Relaxed structures from a DFT study of these cases:
- C on O's site with added F near the interface of amorphous SiO2 on amorphous InGaZnO4 (model 2)
- C on O's site near the interface of amorphous SiO2 on amorphous InGaZnO4 (model 2)

They can include metastable forms and reference structures, such as a clean host or a free molecule. Learned potentials proposed many of the starting structures, and made any amorphous part.

A periodic cell (CFGa20In20O149Si35Zn20, net moment 1 μB), relaxed in r2SCAN:
246
Lattice="11 0 0 0 11 0 0 0 26.7144" pbc="T T T"
In 10.99 9.039 0.038
O 3.487 9.064 0.087
Zn 9.03 1.177 0.238
O 7.007 1.525 0.193
In 8.453 5.896 0.171
Zn 10.733 3.532 0.607
O 7.218 4.042 0.604
O 6.681 6.978 0.745
O 6.77 9.546 0.907
Zn 5.91 0.257 1.009
O 9.743 10.543 0.979
Ga 2.538 10.52 1.068
Zn 2.668 7.565 1.212
O 9.699 7.778 1.238
Zn 2.352 2.543 1.73
O 3.959 6.248 1.693
O 4.226 0.037 1.761
O 9.552 2.428 1.792
O 1.443 9.172 1.787
O 1.032 4.067 2.004
O 1.631 0.837 2.135
O 9.103 5.34 2.136
In 8.466 9.236 2.239
Zn 10.573 0.723 2.426
Zn 10.694 6.6 2.388
In 7.899 3.453 2.595
In 5.719 6.661 2.605
O 1.488 6.841 2.916
O 3.521 3.314 2.984
In 2.827 5.242 3.167
O 6.61 1.989 3.329
O 7.478 7.642 3.445
Ga 4.58 10.239 3.416
O 8.931 10.817 3.515
Ga 1.664 8.585 3.615
O 6.76 5.076 3.674
O 3.566 8.728 3.69
In 0.044 3.595 3.771
O 6.375 10.185 3.757
Ga 8.498 5.995 3.871
Zn 4.832 2.382 4.006
Zn 1.94 0.826 4.236
O 0.159 1.619 4.21
Ga 7.371 0.676 4.421
O 9.145 4.094 4.419
O 10.064 6.783 4.441
O 3.897 0.599 4.462
O 4.441 6.235 4.451
O 0.95 9.998 4.591
O 1.53 4.665 5.029
Zn 10.086 0.07 5.098
Zn 6.915 8.671 5.101
Ga 5.751 5.128 5.357
O 1.817 7.749 5.536
Ga 3.729 7.682 5.478
O 8.663 1.376 5.621
O 4.595 3.623 5.577
Ga 2.77 3.62 6.016
O 5.065 8.962 5.952
O 2.328 1.816 6.135
In 0.254 6.324 6.118
O 8.339 9.562 6.076
O 6.226 0.964 6.217
O 6.689 6.747 6.152
In 9.031 3.286 6.415
Ga 1.116 9.461 6.431
In 4.383 10.995 6.443
O 7.03 4.238 6.493
O 10.966 10.934 6.87
O 9.551 5.353 7.146
O 4.007 6.662 7.114
Zn 7.928 0.42 7.249
O 2.736 9.832 7.194
Ga 0.85 1.491 7.255
Zn 6.197 2.648 7.328
O 10.917 3.063 7.332
Ga 7.754 5.835 7.372
Zn 5.596 7.756 7.507
O 10.925 8.306 7.462
Ga 9.137 8.873 7.537
O 2.825 4.07 7.795
O 8.103 2.287 8.155
O 1.087 6.109 8.22
Ga 2.96 5.866 8.361
O 8.284 7.493 8.447
O 4.466 0.59 8.492
Zn 3.394 2.377 8.573
Zn 0.084 4.463 8.683
O 8.509 10.207 8.73
O 1.721 1.283 8.844
O 5.496 3.006 9.109
O 7.121 5.428 9.116
O 5.449 8.78 9.053
In 3.514 9.71 9.12
Ga 0.681 7.798 9.274
O 2.631 7.721 9.616
Ga 8.736 2.691 9.816
Ga 5.689 4.633 9.929
Ga 8.746 6.241 9.897
Zn 10.029 10.682 9.902
O 3.917 5.437 10.003
O 0.641 9.587 10
O 10.195 1.602 10.077
O 9.493 4.457 10.108
In 7.204 9.034 10.108
Ga 1.025 2.026 10.338
In 5.086 1.268 10.449
O 10.38 7.121 10.412
O 1.113 3.924 10.541
O 3.373 2.499 10.555
O 3.558 10.632 11.029
O 7.636 2.251 11.243
Ga 2.907 4.171 11.225
Ga 3.532 7.119 11.204
O 7.887 7.204 11.271
O 6.204 10.619 11.264
O 8.882 9.861 11.425
O 5.896 4.753 11.748
Zn 10.609 4.338 11.798
O 5.221 7.703 11.806
In 1.597 10.161 11.775
O 1.12 1.175 11.934
O 2.583 5.858 12.244
In 7.794 0.468 12.342
In 9.572 8.074 12.318
O 2.732 8.468 12.403
In 4.641 9.583 12.536
Zn 6.798 3.367 12.697
In 6.643 6.412 12.828
O 3.295 3.464 12.913
F 10.723 6.32 12.945
Zn 1.449 7.263 13.308
O 6.125 1.722 13.379
O 0.24 9.038 13.362
In 2.079 1.937 13.626
C 10.32 3.473 13.611
O 7.799 4.721 13.782
O 8.21 7.52 13.974
O 2.037 10.831 13.97
O 0.053 2.629 14.149
O 8.325 0.077 14.217
In 3.279 5.096 14.182
O 5.266 10.429 14.241
O 5.082 6.28 14.367
Si 0.835 9.975 14.621
Si 5.468 0.954 14.65
Si 8.932 4.095 14.769
O 3.982 1.637 14.998
O 2.039 6.586 15.101
O 10.739 10.956 15.24
O 2.312 3.559 15.32
Si 9.163 10.701 15.504
O 8.199 2.949 15.646
Si 8.039 7.886 15.561
O 3.873 8.343 15.612
Si 5.103 7.301 15.66
O 6.448 8.151 15.738
O 9.833 4.996 15.801
O 1.315 8.992 15.797
O 8.966 9.145 15.911
O 6.259 1.202 16.046
Si 3.438 2.725 16.101
Si 2.398 7.846 16.088
O 4.669 3.736 16.432
Si 7.644 1.79 16.636
O 8.345 6.775 16.706
O 8.732 0.611 16.768
O 4.813 6.341 16.922
Si 9.441 5.701 17.223
O 2.763 1.934 17.297
Si 4.937 4.877 17.558
O 2.425 7.594 17.669
O 7.417 2.374 18.125
O 6.404 4.779 18.145
O 10.587 6.434 18.11
O 8.911 4.564 18.243
O 0.583 0.804 18.328
Si 1.872 1.782 18.617
O 3.834 4.656 18.703
Si 7.565 3.849 18.755
O 1.334 3.197 19.178
Si 2.581 7.915 19.245
O 9.847 9.765 19.273
Si 10.793 0.073 19.549
O 3.043 9.427 19.566
O 2.89 1.084 19.666
Si 10.863 6.615 19.72
O 3.682 6.961 19.922
O 1.16 7.552 19.908
Si 3.824 5.379 20.165
O 9.859 1.157 20.331
O 7.445 3.819 20.354
O 0.085 5.156 20.415
O 9.679 7.443 20.474
Si 2.577 10.705 20.453
Si 1.204 3.987 20.591
Si 9.269 9.004 20.629
O 0.976 10.615 20.576
O 5.225 5.188 20.88
O 2.601 4.72 20.973
O 7.678 9.066 20.981
Si 6.473 4.409 21.513
O 0.934 2.864 21.727
Si 9.353 0.621 21.787
O 9.817 10.018 21.832
O 7.733 0.566 21.875
O 3.233 10.823 21.901
Si 7.197 10.046 22.215
O 5.853 3.155 22.314
O 5.604 9.918 22.281
O 7.248 5.47 22.412
O 10.004 1.549 22.929
Si 4.375 10.663 23.015
Si 0.437 2.286 23.152
O 9.595 5.039 23.424
O 8.758 7.45 23.382
O 4.94 1.056 23.611
Si 8.237 5.922 23.601
Si 5.32 2.616 23.716
O 7.81 9.787 23.7
O 1.359 1.241 24.003
O 3.948 3.36 24.221
O 0.455 3.507 24.19
O 3.754 9.823 24.233
O 0.94 6.018 24.271
Si 8.836 8.723 24.384
Si 10.767 4.918 24.504
O 6.479 2.921 24.816
O 3.25 7.29 24.809
O 10.289 9.207 24.817
O 7.59 5.705 25.032
Si 3.971 8.656 25.322
Si 2.05 6.367 25.394
O 5.571 8.415 25.421
Si 1.189 1.279 25.635
Si 3.45 3.525 25.749
O 8.132 8.282 25.801
O 2.717 4.948 25.942
O 10.245 4.931 26.058
O 10.774 1.854 26.176
O 1.51 10.816 26.235
O 2.374 2.35 26.25
Si 6.374 2.989 26.437
Si 6.702 8.319 26.545
O 1.298 7.17 26.576
O 4.749 3.202 26.711

A periodic cell (CFGa20In20O149Si35Zn20, charge +3), relaxed in r2SCAN:
246
Lattice="11 0 0 0 11 0 0 0 26.7144" pbc="T T T"
O 4.752 3.138 0.01
In 8.358 5.767 0.03
In 10.997 8.982 0.01
Zn 9.017 1.141 0.225
O 6.993 1.429 0.189
O 3.497 9.023 0.16
Zn 10.736 3.513 0.618
O 7.243 3.93 0.553
O 6.626 6.849 0.717
Zn 5.861 0.11 0.889
O 6.785 9.435 0.894
O 9.734 10.501 0.921
Ga 2.536 10.472 1.127
Zn 2.668 7.538 1.273
O 9.761 7.768 1.262
Zn 2.394 2.515 1.724
O 3.935 6.196 1.742
O 4.228 0.02 1.794
O 9.611 2.388 1.876
O 1.446 9.146 1.88
O 1.049 4.053 2.03
O 9.069 5.324 2.064
O 1.612 0.821 2.2
In 8.512 9.17 2.185
Zn 10.752 6.519 2.289
Zn 10.6 0.639 2.383
In 7.92 3.456 2.554
In 5.717 6.619 2.592
O 1.482 6.8 3.032
O 3.47 3.24 3.101
In 2.82 5.192 3.209
O 6.645 2.013 3.356
O 7.461 7.631 3.415
Ga 4.592 10.244 3.459
O 9.031 10.765 3.452
In 0.057 3.466 3.743
O 6.78 5.064 3.679
Ga 1.654 8.569 3.68
Ga 8.516 6.005 3.786
O 3.562 8.741 3.76
O 6.396 10.183 3.78
Zn 4.869 2.357 4.049
Ga 7.5 0.628 4.217
Zn 1.962 0.796 4.239
O 0.21 1.569 4.427
O 9.185 4.062 4.378
O 10.062 6.786 4.39
O 3.892 0.591 4.505
O 4.457 6.222 4.472
O 0.92 9.969 4.731
O 1.562 4.588 5.115
Zn 6.913 8.655 5.082
Zn 10.099 10.977 5.166
Ga 5.777 5.145 5.351
Ga 3.779 7.678 5.489
O 8.605 1.26 5.591
O 1.867 7.746 5.617
O 4.65 3.615 5.652
O 8.462 9.489 5.942
In 0.315 6.291 5.97
O 5.067 8.992 6.007
Ga 2.837 3.575 6.115
O 6.701 6.771 6.174
O 2.476 1.749 6.336
In 9.005 3.205 6.309
O 6.109 1.008 6.408
In 4.297 0.069 6.539
O 7.075 4.248 6.472
Ga 1.166 9.434 6.535
O 9.607 5.354 7.034
O 4.062 6.618 7.137
O 0.001 10.918 7.144
Zn 7.793 0.392 7.201
Ga 0.929 1.507 7.325
Zn 6.111 2.737 7.309
O 10.868 2.983 7.283
Ga 7.795 5.814 7.316
O 2.746 9.874 7.342
Ga 9.161 8.807 7.432
Zn 5.587 7.78 7.535
O 10.958 8.269 7.501
O 2.875 4.006 7.915
O 8.09 2.275 8.09
O 1.18 6.088 8.246
Zn 0.007 4.534 8.382
Ga 3.051 5.805 8.394
O 8.359 7.45 8.404
O 8.531 10.196 8.591
O 4.417 0.615 8.738
Zn 3.376 2.381 8.906
O 1.584 1.499 9.067
O 5.481 3.021 9.144
O 7.126 5.403 9.104
O 5.496 8.802 9.105
Ga 0.796 7.739 9.236
In 3.575 9.755 9.26
Zn 10.333 10.696 9.309
O 2.75 7.735 9.624
Ga 8.68 2.763 9.71
O 9.574 4.441 9.819
Ga 8.756 6.199 9.807
O 0.853 9.568 9.877
Ga 5.737 4.607 10.011
In 7.329 9.042 10.03
O 4.008 5.447 10.082
O 9.962 1.491 10.295
In 5.436 1.317 10.535
Ga 0.721 2.147 10.524
O 10.548 6.939 10.454
O 1.167 3.958 10.789
O 3.655 2.6 10.97
O 7.504 2.188 11.098
O 7.991 7.255 11.132
O 9.24 9.707 11.099
Ga 3.675 7.185 11.179
O 6.507 10.594 11.321
O 3.726 10.886 11.327
Zn 10.843 5.157 11.442
Ga 2.916 4.253 11.457
In 1.61 10.146 11.742
O 6.103 4.65 11.847
O 5.338 7.802 11.808
In 8.442 0.441 11.884
O 1.128 1.171 11.981
O 2.831 5.96 12.326
In 9.705 8.083 12.285
O 2.909 8.56 12.331
O 9.085 4.758 12.389
In 6.703 6.457 12.616
In 4.859 9.67 12.645
In 3.028 1.596 12.833
Zn 7.076 3.195 12.832
F 0.019 6.487 13.025
O 5.549 1.976 13.16
O 2.862 3.608 13.278
C 9.014 3.927 13.328
O 0.424 9.1 13.336
Zn 1.72 7.425 13.405
O 8.273 7.312 13.73
O 8.644 10.825 13.791
O 10.184 3.723 13.938
O 2.266 10.85 13.85
In 3.564 5.221 14.26
O 5.421 6.214 14.383
O 5.351 10.632 14.356
Si 5.425 1.209 14.603
Si 1.083 10.058 14.588
O 3.854 1.721 15.085
O 2.318 6.668 15.129
Si 9.309 10.425 15.193
O 10.874 10.909 15.221
Si 8.401 7.557 15.345
O 1.199 2.716 15.351
Si 10.61 3.184 15.489
O 9.369 8.822 15.464
O 6.627 1.74 15.571
O 4.294 8.228 15.747
O 1.732 9.107 15.718
O 9.324 2.261 15.798
Si 5.468 7.114 15.78
O 6.901 7.806 15.916
Si 2.741 2.573 15.954
O 9.04 6.287 16.061
Si 2.73 7.916 16.132
O 3.58 4.037 16.157
O 8.435 10.986 16.433
Si 8.004 1.53 16.454
O 10.621 4.361 16.578
O 5.098 6.039 16.923
Si 9.55 5.369 17.292
O 2.596 1.936 17.386
Si 4.549 4.613 17.435
O 2.611 7.611 17.687
O 5.797 3.676 17.766
O 8.266 4.604 17.885
O 7.765 2.049 17.952
O 0.431 0.813 18.44
O 10.274 6.238 18.413
Si 7.258 3.492 18.487
Si 1.735 1.766 18.741
O 3.582 4.748 18.681
O 1.235 3.196 19.291
Si 2.564 7.901 19.29
O 9.753 9.737 19.401
O 2.975 9.421 19.607
Si 10.687 0.047 19.681
O 2.792 1.063 19.735
O 1.095 7.505 19.793
Si 10.796 6.564 19.919
O 7.195 3.572 20.085
O 3.611 6.957 20.056
Si 3.768 5.367 20.189
O 9.77 1.129 20.481
Si 2.501 10.673 20.521
Si 1.202 3.951 20.735
O 0.107 5.147 20.653
O 5.245 5.136 20.718
O 9.705 7.447 20.715
O 0.902 10.575 20.654
Si 9.223 8.986 20.784
O 2.636 4.636 21.067
O 7.629 9.04 21.096
Si 6.436 4.266 21.356
O 0.941 2.787 21.825
Si 9.287 0.596 21.947
O 9.769 10.002 21.978
O 3.165 10.759 21.96
O 7.67 0.524 22.068
O 7.387 5.247 22.185
O 5.766 3.118 22.268
Si 7.134 9.989 22.344
O 5.541 9.852 22.386
O 9.968 1.535 23.066
Si 4.305 10.618 23.074
Si 0.425 2.233 23.248
O 8.672 7.325 23.342
O 9.638 4.96 23.409
Si 8.22 5.763 23.48
O 4.856 1.03 23.621
Si 5.27 2.579 23.688
O 7.751 9.661 23.816
O 1.345 1.17 24.079
O 3.924 3.345 24.237
O 0.497 3.464 24.279
O 0.937 5.988 24.33
O 3.69 9.811 24.323
Si 8.8 8.556 24.386
Si 10.775 4.874 24.522
O 6.448 2.819 24.786
O 10.26 9.024 24.811
O 7.504 5.508 24.879
O 3.232 7.251 24.883
O 5.55 8.381 25.433
Si 3.947 8.622 25.373
Si 2.044 6.314 25.459
Si 1.187 1.226 25.7
Si 3.447 3.48 25.769
O 8.123 8.041 25.811
O 2.704 4.892 26.008
O 10.21 4.893 26.068
O 10.78 1.82 26.247
O 2.385 2.291 26.313
O 1.487 10.759 26.314
Si 6.361 2.887 26.401
Si 6.685 8.204 26.536
O 1.295 7.107 26.662

A periodic cell (CFGa20In20O149Si35Zn20, charge +1), relaxed in r2SCAN:
246
Lattice="11 0 0 0 11 0 0 0 26.7144" pbc="T T T"
In 10.986 9.031 0.042
In 8.422 5.81 0.093
Zn 9.012 1.16 0.217
O 6.98 1.474 0.171
O 3.528 9.043 0.162
Zn 10.728 3.508 0.59
O 7.229 3.982 0.55
O 6.722 6.92 0.745
Zn 5.876 0.178 0.949
O 6.78 9.493 0.89
O 9.729 10.54 0.97
Ga 2.531 10.517 1.088
Zn 2.655 7.565 1.236
O 9.715 7.793 1.262
Zn 2.341 2.543 1.71
O 3.944 6.231 1.682
O 4.21 0.066 1.771
O 9.543 2.416 1.789
O 1.418 9.181 1.801
O 1.013 4.082 1.998
O 1.602 0.843 2.146
O 9.078 5.329 2.094
In 8.476 9.221 2.23
Zn 10.701 6.555 2.324
Zn 10.552 0.716 2.417
In 7.882 3.445 2.562
In 5.708 6.657 2.569
O 1.469 6.838 2.935
O 3.47 3.305 3.01
In 2.807 5.239 3.162
O 6.587 2.01 3.338
O 7.447 7.645 3.44
Ga 4.537 10.262 3.429
O 8.92 10.807 3.509
O 6.734 5.075 3.635
Ga 1.597 8.598 3.617
In 0.024 3.595 3.749
O 3.504 8.757 3.687
O 6.335 10.188 3.734
Ga 8.477 5.998 3.814
Zn 4.808 2.387 3.996
Zn 1.894 0.831 4.223
O 0.138 1.636 4.245
Ga 7.35 0.657 4.364
O 9.122 4.082 4.382
O 4.409 6.252 4.416
O 10.04 6.771 4.406
O 3.831 0.626 4.457
O 0.885 10.015 4.609
Zn 10.065 0.099 5.121
O 1.503 4.645 5.053
Zn 6.849 8.685 5.081
Ga 5.713 5.149 5.306
Ga 3.686 7.718 5.428
O 1.762 7.781 5.532
O 8.59 1.337 5.605
O 4.563 3.632 5.596
O 4.993 9.018 5.936
Ga 2.739 3.602 6.064
In 0.23 6.336 6.066
O 6.62 6.754 6.129
O 8.276 9.567 6.067
O 6.126 0.965 6.208
O 2.338 1.789 6.263
In 8.969 3.247 6.354
O 7.013 4.249 6.407
Ga 1.06 9.481 6.445
In 4.255 0.076 6.465
O 10.941 10.966 6.926
O 3.921 6.712 7.044
O 9.518 5.336 7.077
Zn 7.802 0.391 7.224
Zn 6.073 2.696 7.191
O 2.656 9.883 7.241
O 10.825 3.024 7.33
Ga 7.705 5.82 7.317
Ga 0.839 1.502 7.362
Zn 5.527 7.768 7.459
O 10.861 8.322 7.452
Ga 9.059 8.86 7.523
O 2.744 4.107 7.826
O 7.989 2.265 8.085
O 1.018 6.114 8.204
Ga 2.905 5.914 8.311
O 8.255 7.429 8.371
O 4.335 0.635 8.541
Zn 10.877 4.534 8.532
O 8.387 10.166 8.724
Zn 3.266 2.513 8.814
O 5.361 3.059 8.947
O 5.427 8.8 8.999
O 1.556 1.517 9.065
O 7.081 5.352 9.062
In 3.52 9.707 9.127
Ga 0.625 7.808 9.242
O 2.537 7.802 9.606
Ga 8.518 2.72 9.752
Ga 5.545 4.658 9.825
O 4.003 5.699 9.817
Ga 8.691 6.2 9.809
Zn 9.88 10.646 9.909
O 9.427 4.406 9.992
O 0.48 9.567 10.029
In 7.097 9.023 10.165
O 9.869 1.561 10.256
In 5.187 1.308 10.358
O 10.354 7.04 10.37
Ga 0.629 2.051 10.536
O 3.634 2.704 10.783
O 0.926 3.84 11.028
O 3.532 10.648 11.016
O 7.273 2.187 11.072
Ga 3.61 7.088 11.108
O 7.877 7.201 11.148
O 6.15 10.646 11.285
O 8.783 9.816 11.425
Ga 2.698 3.976 11.659
O 5.761 4.791 11.674
O 5.261 7.847 11.73
In 1.601 10.117 11.704
O 0.956 1.056 12.008
Zn 10.315 4.493 11.959
In 9.662 8.053 12.196
O 2.888 5.755 12.3
O 2.784 8.389 12.332
In 7.757 0.472 12.362
Zn 6.423 3.295 12.543
In 6.596 6.489 12.645
In 4.554 9.671 12.606
F 10.938 6.352 12.93
Zn 1.657 7.154 13.324
O 0.346 8.956 13.294
O 2.898 3.342 13.383
O 6.29 1.747 13.543
C 8.975 4.49 13.505
O 7.731 4.691 13.5
O 8.282 7.45 13.748
O 2.252 10.685 13.849
In 1.488 1.774 13.898
O 10.68 2.759 14.005
O 8.589 0.051 14.113
O 5.521 10.391 14.221
In 3.549 5.017 14.32
O 5.324 6.227 14.366
Si 1.059 9.824 14.522
Si 5.655 0.888 14.793
Si 9.754 3.581 14.998
O 2.285 6.475 15.132
O 0.018 10.894 15.119
O 4.211 1.488 15.236
Si 8.322 7.748 15.354
Si 9.43 10.583 15.362
O 9.297 8.988 15.64
O 8.527 2.763 15.683
Si 5.417 7.199 15.703
O 4.157 8.214 15.673
O 1.563 8.867 15.703
O 1.837 2.521 15.753
O 6.774 8.031 15.763
O 6.565 1.061 16.123
Si 2.65 7.757 16.099
Si 3.331 2.403 16.224
O 4.103 3.937 16.189
O 10.411 4.515 16.166
O 8.81 6.503 16.236
O 9.032 0.362 16.711
Si 7.989 1.588 16.671
O 5.245 6.187 16.946
Si 9.633 5.504 17.207
Si 4.84 4.72 17.469
O 2.625 7.536 17.674
O 3.31 1.932 17.751
O 6.124 3.914 17.924
O 8.608 4.7 18.148
O 7.916 2.135 18.185
O 10.613 6.319 18.193
O 0.832 0.796 18.419
O 3.761 4.822 18.637
Si 7.537 3.622 18.671
Si 2.103 1.778 18.823
Si 2.668 7.938 19.247
O 1.479 3.204 19.259
O 9.923 9.785 19.273
O 3.085 9.473 19.501
Si 10.916 0.062 19.566
Si 10.934 6.605 19.769
O 1.224 7.565 19.842
O 2.937 1.099 20.035
O 3.75 7.04 20.016
Si 3.894 5.447 20.139
O 9.991 1.16 20.344
O 7.428 3.697 20.269
O 0.204 5.173 20.499
O 9.769 7.463 20.509
Si 9.343 9.024 20.633
O 1.011 10.498 20.63
Si 2.608 10.612 20.567
Si 1.336 4.013 20.659
O 5.365 5.219 20.68
O 2.741 4.748 21.017
O 7.745 9.083 20.97
Si 6.524 4.396 21.418
Si 9.43 0.634 21.785
O 1.048 2.9 21.795
O 7.807 0.579 21.878
O 9.863 10.027 21.854
O 3.207 10.482 22.029
Si 7.271 10.056 22.214
O 5.805 3.251 22.287
O 7.356 5.442 22.285
O 5.679 9.921 22.313
O 10.065 1.574 22.929
Si 4.427 10.616 23.053
Si 0.497 2.297 23.181
O 9.636 5.004 23.409
O 8.796 7.42 23.362
O 4.881 1.105 23.46
Si 8.272 5.887 23.534
Si 5.28 2.643 23.661
O 7.863 9.772 23.707
O 1.4 1.232 24.029
O 3.921 3.372 24.218
O 0.502 3.501 24.244
O 0.944 6.029 24.282
Si 8.872 8.685 24.372
O 3.913 9.911 24.401
Si 10.791 4.91 24.505
O 6.444 2.865 24.779
O 3.214 7.347 24.82
O 10.32 9.17 24.82
O 7.574 5.649 24.942
Si 2.048 6.384 25.407
O 5.581 8.296 25.449
Si 4.004 8.65 25.387
Si 1.202 1.268 25.651
Si 3.443 3.536 25.749
O 8.163 8.214 25.785
O 2.729 4.969 25.95
O 10.247 4.923 26.055
O 10.777 1.828 26.187
O 2.366 2.365 26.279
O 1.53 10.806 26.251
Si 6.355 2.936 26.397
Si 6.74 8.257 26.537
O 1.289 7.161 26.605
O 4.745 3.193 26.703

A periodic cell (CFGa20In20O149Si35Zn20, charge +1), relaxed in r2SCAN:
246
Lattice="11 0 0 0 11 0 0 0 26.7144" pbc="T T T"
In 8.409 5.776 0.098
In 0.002 9.014 0.065
O 3.534 9.029 0.149
Zn 9.036 1.143 0.239
O 7.003 1.442 0.163
O 7.255 3.939 0.547
Zn 10.746 3.499 0.607
O 6.713 6.892 0.755
Zn 5.904 0.15 0.944
O 6.804 9.463 0.916
O 9.751 10.527 1.003
Ga 2.561 10.493 1.095
Zn 2.688 7.535 1.233
O 9.744 7.79 1.302
Zn 2.374 2.531 1.721
O 3.979 6.217 1.713
O 4.249 0.025 1.782
O 9.573 2.396 1.811
O 1.461 9.151 1.813
O 1.046 4.062 2.008
O 9.095 5.312 2.108
O 1.643 0.825 2.151
Zn 10.729 6.541 2.346
In 8.498 9.209 2.269
Zn 10.587 0.698 2.44
In 7.917 3.426 2.584
In 5.748 6.637 2.609
O 3.499 3.279 3.04
O 1.503 6.809 2.957
In 2.853 5.221 3.19
O 6.633 1.987 3.365
Ga 4.596 10.234 3.442
O 7.492 7.621 3.48
Ga 1.656 8.569 3.625
O 8.963 10.778 3.564
O 6.783 5.051 3.675
O 3.564 8.726 3.706
In 0.066 3.577 3.766
Ga 8.523 5.967 3.849
O 6.391 10.159 3.772
Zn 4.856 2.375 4.016
Zn 1.952 0.808 4.221
O 0.196 1.617 4.258
Ga 7.386 0.648 4.422
O 9.171 4.045 4.417
O 4.483 6.228 4.442
O 10.09 6.729 4.446
O 3.887 0.602 4.463
O 0.96 9.992 4.609
Zn 10.125 0.089 5.143
O 1.558 4.613 5.085
Zn 6.916 8.664 5.135
Ga 5.785 5.136 5.365
Ga 3.747 7.694 5.444
O 4.628 3.612 5.63
O 1.821 7.755 5.56
O 8.652 1.307 5.659
O 5.045 8.988 5.975
Ga 2.801 3.569 6.088
In 0.291 6.289 6.104
O 6.189 0.941 6.207
O 6.725 6.748 6.198
O 8.309 9.521 6.196
O 2.402 1.758 6.281
In 9.058 3.204 6.416
Ga 1.137 9.463 6.44
In 4.315 0.061 6.473
O 7.095 4.237 6.455
O 0.002 10.928 6.921
O 4.002 6.643 7.028
O 9.627 5.247 7.12
Zn 6.143 2.674 7.218
Zn 7.846 0.329 7.28
O 2.716 9.89 7.272
Ga 0.919 1.434 7.394
Ga 7.831 5.8 7.359
O 10.893 2.949 7.46
Zn 5.573 7.726 7.499
O 10.942 8.325 7.491
Ga 9.116 8.83 7.653
O 2.778 4.058 7.861
O 8.011 2.206 8.124
O 1.111 6.113 8.233
Ga 2.992 5.867 8.31
O 8.513 7.303 8.497
O 4.469 0.651 8.555
Zn 0.051 4.459 8.666
Zn 3.329 2.463 8.837
O 8.358 10.075 8.854
O 5.418 3.086 8.966
O 5.484 8.752 9.038
O 1.689 1.327 9.078
O 7.078 5.391 9.081
Ga 0.795 7.885 9.183
In 3.628 9.768 9.159
O 2.634 7.874 9.588
Ga 8.558 2.637 9.794
O 4.109 5.758 9.798
Ga 5.591 4.653 9.899
Ga 8.62 6.061 9.945
O 9.398 4.33 10.107
Zn 9.772 10.59 10.094
O 9.95 1.5 10.165
O 0.341 9.451 10.159
In 5.29 1.399 10.394
O 10.699 6.735 10.4
In 7.022 8.961 10.366
Ga 0.7 1.967 10.46
O 1.042 3.783 10.71
O 3.711 2.708 10.814
O 3.469 10.664 11.034
O 7.324 2.174 11.13
Ga 3.714 7.136 11.112
O 8.121 7.172 11.33
O 6.034 10.666 11.313
C 0.152 6.295 11.53
Ga 2.714 3.963 11.608
O 8.617 9.86 11.621
O 5.958 4.798 11.709
In 1.577 10.145 11.709
O 5.376 7.905 11.779
Zn 10.487 4.494 11.98
O 0.874 1.12 12.069
O 3.068 5.712 12.21
O 2.796 8.347 12.322
In 7.481 0.47 12.548
Zn 6.922 3.451 12.675
In 9.429 8.33 12.741
In 4.407 9.719 12.728
In 6.643 6.443 12.79
Zn 1.369 7.113 12.963
O 0.298 9.221 13.257
O 2.5 3.498 13.381
O 6.128 1.955 13.538
O 10.292 3.474 13.636
O 8.055 4.786 13.593
F 10.372 6.825 13.782
O 2.406 10.618 13.808
O 8.921 0.7 13.9
In 0.964 2.095 13.868
O 7.823 7.748 13.959
O 5.625 10.569 14.156
In 3.402 5.149 14.257
O 5.24 6.313 14.449
Si 1.12 9.962 14.495
Si 9.132 4.111 14.637
Si 5.557 1.072 14.787
O 0.117 0.136 15.042
O 2.068 6.586 14.954
Si 9.481 0.002 15.208
O 4.085 1.579 15.227
O 8.976 9.469 15.348
O 8.277 3.005 15.453
Si 8.01 8.175 15.517
O 3.93 8.286 15.625
O 1.584 2.536 15.715
O 1.361 8.977 15.734
O 9.816 4.998 15.82
Si 5.21 7.307 15.774
Si 2.414 7.793 16.004
O 6.477 8.261 16.035
O 6.523 1.194 16.09
Si 3.102 2.465 16.143
O 3.815 4.034 16.145
Si 7.925 1.868 16.545
O 8.755 7.214 16.54
O 9.093 0.755 16.567
O 4.979 6.265 16.99
Si 9.354 5.842 17.129
Si 4.601 4.763 17.434
O 2.412 7.493 17.58
O 3.116 1.984 17.665
O 5.903 3.924 17.789
O 7.927 2.438 18.047
O 8.213 5.077 17.974
O 10.524 6.211 18.174
O 0.714 0.801 18.418
Si 7.341 3.851 18.542
O 3.628 4.776 18.692
Si 1.988 1.784 18.802
Si 2.519 7.913 19.149
O 1.372 3.196 19.285
O 9.846 9.785 19.272
O 2.934 9.454 19.399
Si 10.832 0.064 19.582
Si 10.82 6.554 19.742
O 1.107 7.52 19.806
O 3.632 7.05 19.919
O 2.881 1.074 19.954
O 7.26 3.874 20.141
Si 3.759 5.469 20.163
O 9.906 1.146 20.379
O 0.064 5.14 20.514
O 9.659 7.436 20.461
Si 2.545 10.592 20.503
Si 9.273 9.002 20.625
O 0.948 10.517 20.636
Si 1.219 4.007 20.679
O 5.197 5.285 20.807
O 2.594 4.795 21.044
O 7.684 9.067 20.984
Si 6.432 4.458 21.407
Si 9.385 0.598 21.825
O 0.976 2.877 21.81
O 7.763 0.548 21.937
O 9.815 9.986 21.855
O 3.202 10.45 21.943
O 5.819 3.238 22.265
O 7.33 5.449 22.276
O 5.648 9.87 22.346
Si 7.236 10.018 22.253
O 10.04 1.516 22.975
Si 4.38 10.592 23.018
Si 0.464 2.263 23.205
O 4.835 1.091 23.405
O 9.618 4.974 23.42
O 8.802 7.388 23.378
Si 8.253 5.861 23.535
Si 5.28 2.616 23.633
O 7.844 9.724 23.737
O 1.395 1.212 24.04
O 3.936 3.36 24.21
O 0.478 3.473 24.263
O 0.941 5.999 24.296
Si 8.871 8.649 24.394
O 3.858 9.884 24.364
Si 10.778 4.889 24.515
O 6.444 2.805 24.762
O 3.23 7.316 24.823
O 10.313 9.149 24.846
O 7.552 5.615 24.941
Si 2.057 6.358 25.41
Si 4.004 8.639 25.371
O 5.591 8.322 25.454
Si 1.216 1.249 25.666
Si 3.463 3.514 25.743
O 8.169 8.16 25.807
O 2.743 4.944 25.952
O 10.238 4.906 26.068
O 10.797 1.812 26.212
O 2.39 2.341 26.28
O 1.54 10.786 26.266
Si 6.375 2.902 26.383
O 1.308 7.136 26.614
Si 6.742 8.235 26.554
O 4.767 3.172 26.695
